Relaxed structures from a DFT study of the midpoint of the slip by 1/6[11-2] on (111) in a random fcc Ag0.833Mg0.167 alloy

They can include metastable forms and reference structures, such as a clean host or a free molecule. Learned potentials proposed many of the starting structures, and made any amorphous part.

The alloy (Ag60Mg12), relaxed in r2SCAN with the slip held at 50% of its length:
72
Lattice="8.736 -5.0437 0 0 10.0875 0 -0.728 0.4203 14.3359" pbc="T T T"
Mg 6.57 -3.769 1.185
Ag 7.984 -1.256 1.309
Ag 0.743 1.259 1.336
Ag 3.624 1.266 1.343
Ag 6.538 1.284 1.332
Ag 2.175 3.784 1.348
Ag 5.097 3.824 1.332
Ag 0.716 6.299 1.334
Ag 5.064 -1.227 1.36
Ag 7.996 3.779 1.357
Ag 3.623 6.306 1.381
Mg 2.164 8.795 1.433
Ag 7.91 -2.984 3.649
Mg 4.999 -2.864 3.742
Ag 0.706 -0.402 3.741
Ag 6.554 -0.421 3.721
Ag 2.159 2.112 3.736
Ag 5.089 2.085 3.712
Ag 8.008 2.091 3.721
Ag 0.713 4.613 3.693
Ag 3.641 4.619 3.724
Ag 3.607 -0.389 3.758
Mg 6.546 4.526 3.76
Ag 2.146 7.145 3.751
Mg 0.629 2.985 5.998
Ag 8.006 -4.61 6.102
Ag 6.528 -2.107 6.082
Ag 5.095 0.417 6.101
Ag 8.003 0.431 6.098
Ag 2.157 0.465 6.15
Mg 3.71 2.936 6.09
Ag 6.562 2.934 6.112
Ag 2.18 5.446 6.086
Ag 5.093 5.468 6.084
Ag 0.729 8 6.116
Ag 3.614 7.995 6.115
Ag 2.169 3.752 8.413
Ag 5.103 -1.254 8.454
Ag 8.005 -1.278 8.457
Ag 3.636 1.249 8.486
Mg 0.706 1.275 8.534
Ag 6.559 1.267 8.475
Ag 5.108 3.776 8.477
Ag 8.052 3.777 8.475
Ag 0.74 6.283 8.473
Ag 3.656 6.269 8.481
Ag 6.567 6.292 8.454
Mg 2.24 8.738 8.516
Mg 5.185 -2.902 10.762
Ag 6.573 -0.398 10.828
Ag 2.204 2.1 10.837
Ag 8.044 2.102 10.844
Ag 0.737 4.615 10.838
Mg 3.608 4.553 10.829
Ag 6.571 4.618 10.824
Ag 8.043 -2.95 10.858
Ag 3.662 -0.44 10.885
Ag 5.118 2.099 10.86
Ag 2.241 7.11 10.889
Ag 0.757 9.646 10.857
Ag 5.098 5.457 13.136
Ag 7.999 -4.613 13.242
Ag 6.566 -2.074 13.164
Ag 5.095 0.407 13.237
Ag 8.023 0.446 13.213
Mg 2.155 0.535 13.181
Ag 3.669 2.941 13.239
Ag 6.575 2.944 13.219
Ag 0.737 2.977 13.231
Ag 2.198 5.459 13.243
Mg 3.658 7.94 13.304
Ag 0.763 8.024 13.262

The alloy (Ag60Mg12), relaxed in r2SCAN with the slip held at 50% of its length:
72
Lattice="8.736 -5.0437 0 0 10.0875 0 0 -0.8406 14.336" pbc="T T T"
Mg 7.282 -4.176 1.142
Ag 8.712 -1.652 1.237
Ag 1.449 0.865 1.238
Ag 2.909 3.348 1.239
Ag 5.831 3.386 1.25
Ag 1.445 5.882 1.249
Ag 5.789 -1.686 1.298
Ag 4.353 0.827 1.25
Ag 7.275 0.873 1.254
Ag 4.365 5.849 1.261
Ag 0.009 8.442 1.271
Mg 2.875 -1.701 1.435
Ag 8.648 -4.256 3.636
Ag 7.295 -1.704 3.712
Ag 2.883 0.842 3.701
Ag 5.816 0.809 3.697
Ag 8.731 0.822 3.707
Mg 7.265 3.265 3.689
Ag 1.449 3.366 3.667
Ag 4.358 3.375 3.684
Ag 2.881 5.926 3.701
Mg 5.723 5.958 3.748
Ag 4.352 -1.646 3.787
Ag 1.414 8.417 3.781
Mg 1.355 1.727 5.976
Ag 7.256 -3.372 6.068
Ag 2.882 -0.789 6.149
Ag 5.832 -0.839 6.105
Ag 8.734 -0.831 6.09
Mg 4.434 1.679 6.064
Ag 7.293 1.676 6.084
Ag 2.909 4.193 6.05
Ag 5.822 4.198 6.053
Ag 8.722 4.214 6.099
Ag 1.46 6.73 6.111
Ag 4.343 6.731 6.111
Ag 5.834 -2.511 8.444
Ag 8.729 -2.54 8.446
Ag 2.894 2.491 8.39
Ag 7.289 5.028 8.435
Mg 1.431 0.018 8.524
Ag 4.364 -0.008 8.479
Ag 7.293 0.007 8.472
Ag 5.841 2.51 8.456
Ag 1.471 5.02 8.462
Ag 4.386 5.003 8.456
Mg 2.97 7.481 8.501
Ag 0.041 7.557 8.463
Mg 5.921 5.925 10.735
Ag 7.296 -1.662 10.834
Ag 0.024 0.836 10.843
Ag 2.927 0.837 10.829
Mg 4.34 3.29 10.811
Ag 1.46 3.352 10.822
Ag 7.292 3.36 10.811
Ag 0.039 5.891 10.843
Ag 1.493 8.382 10.831
Ag 4.393 -1.7 10.873
Ag 5.849 0.838 10.855
Ag 2.972 5.847 10.863
Ag 5.822 4.208 13.14
Ag 7.28 -3.334 13.19
Ag 5.813 -0.849 13.236
Mg 2.883 -0.747 13.186
Ag 1.448 1.712 13.208
Ag 4.386 1.689 13.214
Ag 7.304 1.698 13.213
Ag 0.003 4.24 13.202
Ag 2.914 4.195 13.211
Ag 0.007 9.251 13.188
Mg 4.416 6.662 13.253
Ag 1.525 6.762 13.253

The alloy (Ag60Mg12), relaxed in r2SCAN with the slip held at 50% of its length:
72
Lattice="8.736 -5.0437 0 0 10.0875 0 0.728 0.4203 14.3374" pbc="T T T"
Mg 7.278 5.925 1.117
Ag 8.713 -1.666 1.219
Ag 1.438 0.843 1.246
Ag 4.344 0.82 1.237
Ag 7.274 0.86 1.22
Ag 2.91 3.348 1.238
Ag 5.832 3.388 1.249
Ag 8.725 3.383 1.238
Ag 1.457 5.892 1.223
Ag 5.798 -1.671 1.258
Ag 4.375 5.872 1.272
Mg 2.885 8.394 1.397
Ag 8.66 -3.381 3.591
Ag 7.273 -0.831 3.604
Ag 2.894 1.674 3.625
Ag 5.809 1.668 3.599
Ag 8.723 1.681 3.605
Ag 1.429 4.203 3.567
Ag 4.357 4.186 3.641
Ag 4.357 -0.816 3.684
Mg 7.292 4.12 3.663
Ag 2.862 6.706 3.658
Mg 5.722 6.797 3.678
Ag 1.435 9.254 3.652
Ag 7.966 -2.103 6.047
Mg 2.078 2.988 5.965
Ag 6.552 5.459 6.037
Ag 5.082 -2.08 6.111
Ag 0.719 0.426 6.073
Ag 6.537 0.428 6.055
Ag 3.603 0.466 6.128
Mg 5.165 2.936 6.069
Ag 8.034 2.929 6.089
Ag 0.717 5.465 6.052
Ag 3.652 5.455 6.075
Ag 2.201 7.994 6.095
Ag 8.024 -3.792 8.415
Ag 6.564 -1.243 8.432
Ag 3.621 3.748 8.388
Ag 0.72 3.77 8.426
Ag 6.569 3.775 8.45
Ag 2.191 6.278 8.449
Mg 3.697 -1.354 8.492
Mg 2.157 1.276 8.499
Ag 5.09 1.251 8.461
Ag 8.016 1.265 8.454
Ag 5.12 6.265 8.457
Ag 0.775 8.818 8.452
Mg 6.649 -2.906 10.721
Ag 2.222 -0.443 10.815
Ag 8.025 -0.398 10.817
Ag 0.757 2.1 10.824
Ag 3.656 2.097 10.819
Ag 6.573 2.099 10.837
Ag 2.19 4.613 10.815
Mg 5.065 4.551 10.809
Ag 8.021 4.624 10.795
Ag 0.766 7.151 10.829
Ag 5.12 -0.44 10.855
Ag 3.698 7.104 10.854
Ag 6.548 5.466 13.13
Mg 5.145 -2.168 13.235
Ag 8.008 -2.072 13.162
Ag 0.735 0.426 13.175
Ag 6.535 0.417 13.212
Mg 3.612 0.519 13.17
Ag 5.114 2.95 13.213
Ag 2.179 2.967 13.208
Ag 8.025 2.959 13.19
Ag 0.734 5.498 13.19
Ag 3.647 5.455 13.21
Ag 2.253 8.026 13.233

The alloy (Ag60Mg12), relaxed in r2SCAN with the slip held at 50% of its length:
72
Lattice="8.736 -5.0437 0 0 10.0875 0 -0.728 0.4203 14.342" pbc="T T T"
Mg 7.272 -4.171 1.089
Ag 5.801 -1.665 1.244
Ag 1.443 0.844 1.225
Ag 4.347 0.827 1.226
Ag 7.276 0.856 1.214
Ag -0.018 3.378 1.212
Ag 2.913 3.351 1.221
Ag 5.832 3.38 1.226
Ag 1.46 5.888 1.22
Ag 4.372 5.877 1.245
Ag -0.011 8.426 1.228
Mg 2.873 8.399 1.38
Ag 7.287 -0.844 3.603
Ag -0.109 1.64 3.551
Ag 2.893 1.69 3.608
Ag 5.824 1.659 3.595
Ag 1.451 4.19 3.57
Ag 4.374 4.193 3.602
Ag 0.002 6.717 3.591
Ag 2.878 6.72 3.636
Mg 5.712 -3.279 3.654
Ag 1.416 -0.812 3.653
Ag 4.34 -0.808 3.654
Mg 7.273 4.108 3.655
Mg 1.375 2.553 5.866
Ag 7.254 -2.522 5.983
Ag -0.017 0.03 6.036
Ag 5.843 -0.007 5.982
Ag 2.881 0.057 6.02
Mg 4.455 2.504 5.985
Ag 7.297 2.509 6.001
Ag 0.012 5.045 5.98
Ag 2.916 5.019 5.963
Ag 5.807 5.05 5.969
Ag 1.434 7.575 5.996
Ag 4.312 7.592 6.022
Ag 8.005 -1.267 8.428
Ag 5.116 -1.241 8.418
Ag 3.621 1.265 8.447
Ag 6.548 1.272 8.44
Ag 2.165 3.752 8.368
Ag 5.111 3.772 8.436
Ag 8.058 3.758 8.445
Ag 0.742 6.287 8.443
Ag 3.66 6.256 8.439
Ag 6.57 6.277 8.407
Mg 2.264 8.734 8.435
Mg 0.682 1.278 8.512
Mg 5.196 -2.906 10.699
Ag 8.032 -2.945 10.824
Ag 3.664 -0.437 10.834
Ag 6.571 -0.394 10.807
Ag 2.195 2.099 10.809
Ag 5.114 2.102 10.83
Ag 8.043 2.103 10.826
Ag 0.736 4.614 10.805
Mg 3.608 4.552 10.797
Ag 6.565 4.62 10.79
Ag 2.245 7.108 10.834
Ag 0.772 9.636 10.798
Ag 5.091 5.466 13.116
Ag 8.02 -4.624 13.162
Ag 6.552 -2.068 13.153
Ag 5.079 0.419 13.2
Mg 2.158 0.521 13.157
Ag 8.015 0.453 13.186
Ag 0.721 2.969 13.196
Ag 3.653 2.95 13.199
Ag 6.571 2.956 13.187
Ag 2.189 5.457 13.196
Mg 3.69 7.922 13.219
Ag 0.797 8.02 13.224

The alloy (Ag60Mg12), relaxed in r2SCAN with the slip held at 50% of its length:
72
Lattice="8.736 -5.0437 0 0 10.0875 0 0 -0.8406 14.3404" pbc="T T T"
Mg 7.265 -4.172 1.069
Ag 5.802 -1.669 1.232
Ag 8.715 -1.666 1.197
Ag 1.441 0.843 1.212
Ag 4.346 0.827 1.223
Ag 7.281 0.859 1.214
Ag 2.907 3.354 1.203
Ag 5.831 3.383 1.214
Ag 8.73 3.384 1.224
Ag 1.464 5.89 1.201
Ag 4.369 5.875 1.219
Mg 2.881 -1.696 1.371
Ag 8.628 -3.401 3.529
Mg 5.716 -3.287 3.621
Ag 1.433 -0.815 3.639
Ag 7.277 -0.839 3.596
Ag 2.886 1.691 3.603
Ag 5.821 1.659 3.59
Mg 7.275 4.105 3.633
Ag 1.442 4.192 3.555
Ag 4.369 4.195 3.585
Ag 0.008 6.722 3.586
Ag 2.881 6.718 3.629
Ag 4.343 -0.808 3.655
Mg 1.354 2.565 5.864
Ag 2.902 5.022 5.949
Ag 5.825 5.045 5.944
Ag 4.342 -2.514 6.003
Ag 7.25 -2.522 5.953
Ag 0.003 0.016 5.979
Ag 2.888 0.048 6.043
Ag 5.824 -0.01 6.006
Ag 8.726 0.019 5.958
Mg 4.44 2.514 5.967
Ag 7.291 2.51 5.987
Ag 1.459 7.581 5.997
Ag 7.323 -4.206 8.305
Ag 8.729 -1.679 8.313
Ag 2.897 3.341 8.279
Ag 4.376 5.828 8.326
Ag 1.448 5.86 8.346
Mg 2.964 -1.781 8.402
Ag 5.823 -1.718 8.372
Ag 4.371 0.829 8.38
Ag 7.278 0.836 8.379
Mg 1.448 0.883 8.426
Ag 5.849 3.373 8.353
Ag 0.036 8.405 8.353
Mg 4.331 3.276 10.746
Mg 5.92 5.93 10.672
Ag 7.32 -1.653 10.797
Ag 0.013 0.819 10.805
Ag 2.926 0.817 10.809
Ag 5.849 0.828 10.832
Ag 7.283 3.34 10.783
Ag 1.468 3.357 10.764
Ag 0.04 5.895 10.816
Ag 2.969 5.882 10.795
Ag 1.481 8.396 10.791
Ag 4.406 -1.691 10.854
Ag 7.278 -3.333 13.135
Ag 5.813 4.203 13.087
Ag 5.816 -0.843 13.204
Mg 2.883 -0.745 13.158
Ag 1.447 1.709 13.174
Ag 4.382 1.691 13.187
Ag 7.302 1.693 13.187
Ag 0.013 4.236 13.175
Ag 2.917 4.201 13.154
Mg 4.418 6.66 13.201
Ag 1.525 6.767 13.207
Ag 0.005 9.247 13.158

The alloy (Ag60Mg12), relaxed in r2SCAN with the slip held at 50% of its length:
72
Lattice="8.736 -5.0437 0 0 10.0875 0 0.728 0.4203 14.3435" pbc="T T T"
Mg 7.264 5.913 1.049
Ag 5.805 -1.66 1.216
Ag 8.717 -1.666 1.179
Ag 1.44 0.842 1.192
Ag 4.347 0.825 1.203
Ag 7.278 0.86 1.191
Ag 2.906 3.347 1.202
Ag 5.831 3.381 1.201
Ag 8.727 3.381 1.203
Ag 1.461 5.89 1.198
Ag 4.374 5.877 1.22
Mg 2.88 8.397 1.357
Ag 8.627 -3.403 3.513
Ag 1.442 4.19 3.547
Ag 4.343 -0.809 3.634
Ag 7.28 -0.84 3.581
Ag 2.884 1.685 3.589
Ag 5.821 1.662 3.571
Ag 8.74 1.675 3.571
Mg 7.274 4.108 3.618
Ag 4.368 4.198 3.578
Ag 2.881 6.718 3.618
Mg 5.723 6.807 3.61
Ag 1.429 9.271 3.621
Ag 7.255 -2.522 5.944
Mg 1.355 2.564 5.856
Ag 2.904 5.019 5.949
Ag 5.819 5.047 5.943
Ag 2.887 0.044 6.019
Ag 5.826 0.001 5.966
Ag 8.732 0.015 5.954
Mg 4.436 2.514 5.95
Ag 7.292 2.515 5.973
Ag 8.732 5.06 5.967
Ag 1.46 7.578 5.979
Ag 4.342 7.572 5.984
Ag 5.829 -1.67 8.313
Ag 8.729 -1.69 8.32
Ag 7.288 0.849 8.343
Ag 2.897 3.329 8.282
Ag 5.838 3.354 8.347
Ag 8.784 3.357 8.335
Ag 4.381 5.837 8.345
Ag 1.471 5.863 8.334
Ag 7.293 5.872 8.303
Ag 4.365 0.828 8.354
Mg 1.429 0.856 8.393
Mg 2.973 8.317 8.379
Mg 5.913 6.752 10.584
Ag 8.753 -3.364 10.711
Ag 7.287 -0.819 10.703
Ag 2.918 1.677 10.697
Ag 5.842 1.685 10.734
Ag 8.774 1.686 10.705
Mg 4.337 4.124 10.736
Ag 1.457 4.2 10.7
Ag 7.314 4.196 10.683
Ag 2.971 6.691 10.748
Ag 1.506 9.227 10.714
Ag 4.407 -0.857 10.775
Ag 8.014 -2.077 13.127
Ag 0.731 0.418 13.139
Mg 3.619 0.526 13.131
Ag 6.524 5.457 13.076
Mg 5.158 -2.15 13.211
Ag 6.539 0.42 13.175
Ag 2.178 2.964 13.153
Ag 5.11 2.95 13.181
Ag 8.024 2.952 13.153
Ag 0.737 5.496 13.154
Ag 3.643 5.459 13.184
Ag 2.259 8.026 13.205

The alloy (Ag60Mg12), relaxed in r2SCAN with the slip held at 50% of its length:
72
Lattice="8.7363 -5.0439 0 0 10.0879 0 -0.728 0.4203 14.3413" pbc="T T T"
Ag 8.043 -1.259 1.331
Mg 2.151 -1.194 1.3
Ag 6.573 1.24 1.34
Ag 3.653 1.261 1.319
Ag 2.215 3.801 1.318
Ag 5.114 3.769 1.331
Ag 8.002 3.767 1.348
Ag 0.771 6.314 1.303
Ag 6.572 -3.768 1.396
Ag 5.098 -1.281 1.362
Ag 0.726 1.246 1.392
Mg 3.705 6.256 1.378
Mg 8.119 -2.905 3.744
Ag 0.737 -0.42 3.727
Ag 3.644 -0.412 3.706
Ag 6.575 -0.44 3.707
Ag 2.227 2.112 3.717
Ag 5.135 2.09 3.716
Ag 8.029 2.102 3.699
Ag 3.681 4.617 3.725
Ag 0.771 4.666 3.712
Ag 6.566 4.655 3.726
Ag 2.221 7.168 3.676
Mg 5.082 -2.909 3.828
Ag 8.016 -4.613 6.091
Ag 3.643 -2.083 6.119
Ag 6.572 -2.116 6.104
Ag 2.173 0.425 6.102
Ag 5.095 0.406 6.102
Mg 7.942 0.423 6.067
Ag 3.666 2.925 6.096
Ag 6.564 2.936 6.091
Ag 0.761 3.008 6.076
Mg 2.284 5.492 6.076
Ag 5.117 5.451 6.122
Ag 0.733 7.974 6.065
Mg 0.716 1.332 8.404
Ag 2.197 3.789 8.445
Ag 0.711 6.311 8.397
Ag 5.095 -1.268 8.496
Ag 7.995 -1.273 8.474
Ag 3.609 1.243 8.48
Ag 6.541 1.259 8.479
Ag 5.094 3.759 8.478
Ag 8.024 3.804 8.461
Ag 3.638 6.293 8.484
Ag 6.54 6.291 8.494
Mg 2.205 8.766 8.462
Mg 0.69 4.677 10.708
Ag 0.7 -0.389 10.816
Ag 3.605 -0.409 10.844
Ag 7.985 2.109 10.834
Ag 3.605 4.608 10.847
Ag 2.14 7.152 10.837
Mg 7.834 -3.011 10.888
Ag 6.532 -0.429 10.862
Ag 2.077 2.144 10.859
Ag 5.057 2.085 10.853
Ag 6.51 4.59 10.86
Ag 5.018 7.143 10.877
Ag 2.185 0.417 13.202
Ag 5.092 0.419 13.24
Ag 8.057 0.374 13.183
Ag 6.548 2.918 13.234
Ag 3.628 2.952 13.215
Mg 2.228 5.489 13.182
Ag 5.102 5.478 13.246
Ag 0.72 7.977 13.209
Ag 6.527 -2.099 13.25
Ag 8.006 5.446 13.255
Ag 3.602 7.993 13.267
Mg 0.712 2.854 13.357

The alloy (Ag60Mg12), relaxed in r2SCAN with the slip held at 50% of its length:
72
Lattice="8.7363 -5.0439 0 0 10.0879 0 0 -0.8407 14.342" pbc="T T T"
Ag 7.299 0.821 1.225
Ag 4.39 0.857 1.235
Ag 2.93 3.372 1.244
Ag 5.857 3.359 1.239
Ag 1.495 5.881 1.217
Ag 7.295 -4.197 1.349
Ag 5.808 -1.683 1.267
Mg 2.885 -1.62 1.26
Ag 1.469 0.821 1.281
Ag 0.013 3.365 1.284
Mg 4.444 5.84 1.264
Ag 0.005 8.381 1.262
Ag 4.376 -1.685 3.701
Ag 7.286 -1.717 3.707
Ag 5.862 0.831 3.689
Mg 0.117 0.874 3.729
Ag 2.958 0.859 3.694
Ag 1.494 3.414 3.716
Ag 4.407 3.372 3.687
Ag 7.301 3.391 3.708
Ag 0.013 5.896 3.67
Ag 2.944 5.92 3.664
Ag 1.47 8.424 3.7
Mg 5.823 5.876 3.846
Mg 8.666 -0.834 6.049
Ag 7.303 -3.38 6.102
Ag 5.819 -0.854 6.091
Ag 2.9 -0.832 6.087
Ag 1.488 1.746 6.065
Ag 4.394 1.67 6.071
Ag 7.291 1.671 6.077
Mg 3.016 4.234 6.053
Ag 5.849 4.178 6.111
Ag 1.458 6.718 6.051
Ag 4.375 6.742 6.111
Ag 0.008 9.258 6.074
Mg 1.441 0.071 8.394
Ag 2.924 2.529 8.429
Ag 1.443 5.051 8.381
Mg 2.938 7.507 8.449
Ag 0.014 7.585 8.448
Ag 5.824 -2.528 8.487
Ag 8.723 -2.531 8.462
Ag 4.337 -0.018 8.465
Ag 7.269 -0.003 8.466
Ag 5.82 2.494 8.464
Ag 4.367 5.03 8.467
Ag 7.267 5.029 8.48
Mg 1.419 3.417 10.696
Ag 4.33 -1.668 10.838
Ag 5.78 0.825 10.844
Ag 8.715 0.843 10.821
Ag 2.809 0.879 10.846
Ag 7.241 3.326 10.835
Ag 4.329 3.353 10.833
Ag 2.871 5.896 10.826
Ag 1.429 8.436 10.804
Mg 8.56 -4.274 10.873
Ag 7.26 -1.693 10.851
Ag 5.749 5.883 10.861
Ag 2.906 -0.843 13.204
Ag 5.818 -0.847 13.216
Ag 7.277 1.648 13.203
Ag 4.348 1.706 13.208
Ag 0.041 4.151 13.18
Ag 5.843 4.203 13.217
Ag 8.728 4.177 13.24
Mg 2.944 4.258 13.182
Ag 1.444 6.72 13.205
Ag 7.272 -3.374 13.252
Mg 1.438 1.602 13.328
Ag 4.349 6.729 13.253

The alloy (Ag60Mg12), relaxed in r2SCAN with the slip held at 50% of its length:
72
Lattice="8.7363 -5.0439 0 0 10.0879 0 0.728 0.4203 14.3445" pbc="T T T"
Ag 4.386 0.84 1.228
Ag 7.298 0.828 1.222
Ag 5.851 3.35 1.231
Ag 2.926 3.367 1.227
Ag 8.737 3.359 1.228
Ag 1.493 5.896 1.196
Mg 2.891 8.455 1.232
Ag 5.811 -1.698 1.286
Ag 8.742 -1.664 1.265
Ag 1.471 0.828 1.267
Mg 4.446 5.816 1.268
Ag 7.308 5.908 1.291
Mg 8.875 -3.327 3.645
Ag 4.374 -0.847 3.634
Ag 7.316 -0.827 3.643
Ag 2.965 1.667 3.61
Ag 5.857 1.674 3.611
Ag 8.749 1.704 3.587
Ag 1.5 4.246 3.593
Ag 4.394 4.19 3.627
Ag 7.286 4.243 3.623
Ag 2.932 6.723 3.585
Ag 1.452 9.244 3.622
Mg 5.826 6.767 3.731
Ag 2.191 2.985 6.014
Mg 0.64 5.46 6.024
Ag 2.206 7.976 6.04
Ag 5.128 -2.065 6.111
Ag 8.003 -2.132 6.062
Ag 0.749 0.411 6.074
Ag 3.642 0.431 6.088
Ag 6.542 0.433 6.094
Ag 5.114 2.936 6.066
Ag 8.026 2.937 6.059
Mg 3.738 5.494 6.051
Ag 6.588 5.45 6.093
Mg 3.665 -1.323 8.445
Mg 2.173 1.335 8.38
Ag 0.708 3.772 8.424
Ag 3.64 3.786 8.403
Ag 2.166 6.308 8.365
Ag 0.745 8.843 8.439
Ag 8.002 -3.799 8.466
Ag 6.558 -1.262 8.482
Ag 5.066 1.247 8.471
Ag 8 1.263 8.458
Ag 6.546 3.757 8.453
Ag 5.098 6.289 8.457
Mg 2.145 4.678 10.674
Ag 6.48 -2.946 10.848
Ag 2.16 -0.389 10.79
Ag 5.059 -0.411 10.835
Ag 7.99 -0.429 10.84
Ag 3.533 2.142 10.832
Ag 6.508 2.087 10.84
Ag 5.05 4.609 10.821
Ag 7.967 4.587 10.824
Ag 0.708 7.151 10.808
Ag 3.598 7.153 10.815
Mg 0.556 2.036 10.851
Ag 5.083 -2.104 13.246
Ag 7.999 -2.106 13.235
Ag 0.722 0.399 13.213
Ag 3.635 0.418 13.193
Ag 6.548 0.411 13.216
Ag 8.004 2.907 13.195
Ag 5.074 2.959 13.202
Ag 0.771 5.419 13.165
Mg 3.668 5.521 13.171
Ag 6.563 5.455 13.204
Ag 2.174 7.986 13.187
Mg 2.167 2.864 13.313

The alloy (Ag60Mg12), relaxed in r2SCAN with the slip held at 50% of its length:
72
Lattice="8.7363 -5.0439 0 0 10.0879 0 -0.728 0.4203 14.3411" pbc="T T T"
Mg 2.889 -1.632 1.209
Ag 4.383 0.845 1.217
Ag 7.297 0.823 1.215
Ag 5.849 3.347 1.22
Ag 2.925 3.377 1.223
Ag 1.499 5.894 1.198
Ag 0.004 8.396 1.221
Ag 7.307 -4.178 1.273
Ag 5.804 -1.702 1.266
Ag 1.471 0.83 1.251
Ag 0.011 3.382 1.25
Mg 4.45 5.815 1.256
Ag 7.295 -0.857 3.61
Ag 1.469 -0.84 3.596
Ag 4.364 -0.83 3.613
Mg 0.11 1.715 3.622
Ag 2.96 1.692 3.593
Ag 5.865 1.669 3.602
Ag 4.418 4.193 3.618
Ag 7.3 4.236 3.595
Ag 1.502 4.252 3.614
Ag 0.016 6.723 3.58
Ag 2.955 6.737 3.57
Mg 5.8 -3.322 3.738
Ag 1.508 2.579 5.942
Ag 1.453 7.542 5.926
Ag 4.337 -2.484 6.044
Ag 7.308 -2.537 6.007
Ag 0.016 -0.009 5.964
Ag 2.88 0.032 5.991
Ag 5.811 -0.013 5.994
Ag 4.402 2.51 5.992
Ag 7.292 2.517 5.978
Mg -0.067 5.033 5.966
Ag 5.862 5.036 6.009
Mg 3.029 5.066 5.981
Mg 0.708 1.33 8.327
Ag 3.622 1.246 8.446
Ag 6.554 1.259 8.433
Ag 2.18 3.785 8.394
Ag 5.087 3.759 8.439
Ag 8.024 3.811 8.424
Ag 0.717 6.323 8.36
Mg 2.239 8.754 8.384
Ag 5.102 -1.262 8.479
Ag 7.979 -1.269 8.454
Ag 3.633 6.275 8.46
Ag 6.522 6.293 8.457
Mg 0.693 4.685 10.673
Mg 7.84 -3.016 10.835
Ag 0.709 -0.391 10.758
Ag 3.601 -0.408 10.812
Ag 6.53 -0.424 10.841
Ag 2.073 2.139 10.81
Ag 5.054 2.085 10.82
Ag 7.987 2.108 10.792
Ag 3.593 4.604 10.815
Ag 6.508 4.585 10.816
Ag 5.022 7.139 10.841
Ag 2.142 7.163 10.804
Ag 6.546 -2.107 13.22
Ag 2.178 0.418 13.17
Ag 5.088 0.412 13.204
Ag 8.052 0.378 13.157
Ag 6.546 2.905 13.184
Ag 3.614 2.959 13.187
Ag 8.004 5.439 13.195
Mg 2.214 5.524 13.161
Ag 5.11 5.456 13.194
Ag 0.715 7.985 13.173
Ag 3.629 7.985 13.227
Mg 0.709 2.864 13.299

The alloy (Ag60Mg12), relaxed in r2SCAN with the slip held at 50% of its length:
72
Lattice="8.7363 -5.0439 0 0 10.0879 0 0 -0.8407 14.3416" pbc="T T T"
Ag 5.807 -1.701 1.241
Mg 2.889 -1.627 1.205
Ag 1.472 0.827 1.248
Ag 4.387 0.847 1.209
Ag 7.304 0.826 1.205
Ag 0.01 3.376 1.229
Ag 2.923 3.369 1.205
Ag 5.85 3.353 1.209
Mg 4.439 5.815 1.231
Ag 1.5 5.893 1.184
Ag 0.005 8.398 1.22
Ag 7.303 -4.179 1.263
Ag 7.295 -0.854 3.584
Ag 1.466 -0.845 3.611
Ag 4.372 -0.831 3.593
Mg 0.115 1.711 3.609
Ag 2.955 1.687 3.594
Ag 5.867 1.674 3.586
Ag 1.495 4.247 3.593
Ag 4.411 4.197 3.593
Ag 7.299 4.24 3.595
Ag 0.023 6.731 3.579
Ag 2.948 6.74 3.565
Mg 5.806 -3.33 3.689
Mg 8.668 0.009 5.941
Ag 1.49 2.589 5.944
Ag 4.368 -2.502 5.996
Ag 7.294 -2.537 5.957
Ag 0.01 0.01 5.972
Ag 2.899 -0.005 5.989
Ag 5.824 -0.011 5.974
Ag 4.4 2.505 5.962
Ag 7.295 2.523 5.962
Ag 5.848 5.034 5.983
Mg 3.012 5.07 5.956
Ag 1.459 7.543 5.977
Ag 8.697 -1.68 8.308
Mg 1.448 0.931 8.265
Ag 2.946 3.366 8.303
Ag 5.832 3.351 8.348
Ag 1.434 5.841 8.318
Ag 4.385 5.872 8.348
Ag 7.275 -4.195 8.361
Mg 2.924 -1.773 8.383
Ag 5.811 -1.678 8.368
Ag 4.341 0.812 8.357
Ag 7.259 0.854 8.352
Ag 0.015 8.428 8.364
Mg 1.412 3.448 10.643
Mg 8.576 -4.326 10.813
Ag 4.35 -1.654 10.815
Ag 7.271 -1.713 10.801
Ag 5.776 0.823 10.809
Ag 2.798 0.889 10.782
Ag 8.698 0.851 10.795
Ag 7.223 3.304 10.806
Ag 4.312 3.361 10.783
Ag 2.884 5.938 10.774
Ag 5.763 5.875 10.816
Ag 1.429 8.431 10.811
Ag 0.04 4.154 13.136
Mg 2.939 4.269 13.126
Ag 7.276 -3.375 13.196
Ag 2.914 -0.835 13.171
Ag 5.827 -0.848 13.193
Ag 7.271 1.644 13.186
Ag 4.343 1.703 13.172
Ag 5.832 4.197 13.177
Ag 8.725 4.175 13.203
Ag 1.446 6.717 13.171
Ag 4.359 6.726 13.214
Mg 1.435 1.603 13.271
